Relaxed point defects in LuWN2 (P63/mmc)

Each is one defect in a periodic cell, named by the atoms that it adds and removes. Nearby atoms may have rearranged, and its site needn't be the most stable one. Unless it was free, the lattice is the bulk crystal's, which may come from another functional.

One N vacancy (Lu24N47W24), relaxed in r2SCAN:
95
Lattice="-9.1541 -5.2851 0 9.1541 -5.2851 0 0 0 11.1098" pbc="T T T"
Lu -6.136 -5.266 0.007
Lu 0 -5.324 0.007
Lu 6.136 -5.266 0.007
Lu 0 -10.541 0.115
Lu -1.5 -7.942 0.115
Lu 1.5 -7.942 0.115
N -4.589 -6.159 1.481
N 4.589 -6.159 1.481
N -1.545 -6.116 1.517
N 1.545 -6.116 1.517
N -6.05 -3.532 1.517
N -3.051 -3.523 1.464
N 0 -3.537 1.481
N 3.051 -3.523 1.464
N 6.05 -3.532 1.517
N -1.56 -0.922 1.517
N 1.56 -0.922 1.517
W -3.103 -7.017 2.788
W 0 -6.952 2.769
W 3.103 -7.017 2.788
W -7.546 -4.452 2.769
W 7.546 -4.452 2.769
W -4.551 -4.414 2.774
W -1.53 -4.377 2.774
W 1.53 -4.377 2.774
W 4.551 -4.414 2.774
W -3.073 -1.779 2.774
W 0 -1.822 2.788
W 3.073 -1.779 2.774
N 0 -8.809 3.872
N -3.106 -8.742 4.057
N 3.106 -8.742 4.057
N -1.611 -6.152 4.057
N 1.611 -6.152 4.057
N -4.609 -6.147 4.066
N 4.609 -6.147 4.066
N 0 -3.561 4.066
N -3.051 -3.523 4.073
N 3.051 -3.523 4.073
N -1.496 -0.962 4.057
N 1.496 -0.962 4.057
Lu 0 -10.549 5.498
Lu -1.507 -7.938 5.498
Lu 1.507 -7.938 5.498
Lu -6.133 -5.268 5.516
Lu 0 -5.32 5.516
Lu 6.133 -5.268 5.516
Lu -4.585 -7.909 5.572
Lu 4.585 -7.909 5.572
Lu -3.072 -5.287 5.572
Lu 3.072 -5.287 5.572
Lu -1.514 -2.659 5.572
Lu 1.514 -2.659 5.572
N -1.514 -9.683 7.072
N 1.514 -9.683 7.072
N -3.033 -7.057 7.066
N 0 -7.06 7.072
N 3.033 -7.057 7.066
N -6.117 -7.03 7.074
N 6.117 -7.03 7.074
N -4.598 -4.4 7.074
N -1.518 -4.425 7.074
N 1.518 -4.425 7.074
N 4.598 -4.4 7.074
N 0 -1.741 7.066
W -3.03 -8.811 8.332
W 0 -8.809 8.341
W 3.03 -8.811 8.332
W -4.566 -6.172 8.33
W -1.513 -6.184 8.332
W 1.513 -6.184 8.332
W 4.566 -6.172 8.33
W -7.637 -6.146 8.332
W 7.637 -6.146 8.332
W -3.051 -3.523 8.339
W 0 -3.511 8.33
W 3.051 -3.523 8.339
N -1.513 -9.682 9.599
N 1.513 -9.682 9.599
N -3.041 -7.053 9.589
N 0 -7.062 9.599
N 3.041 -7.053 9.589
N -6.112 -7.039 9.6
N 6.112 -7.039 9.6
N -4.589 -4.4 9.6
N -1.523 -4.416 9.6
N 1.523 -4.416 9.6
N 4.589 -4.4 9.6
N 0 -1.75 9.589
Lu -4.572 -7.918 11.103
Lu 4.572 -7.918 11.103
Lu -3.057 -5.295 11.103
Lu 3.057 -5.295 11.103
Lu -1.514 -2.643 11.103
Lu 1.514 -2.643 11.103
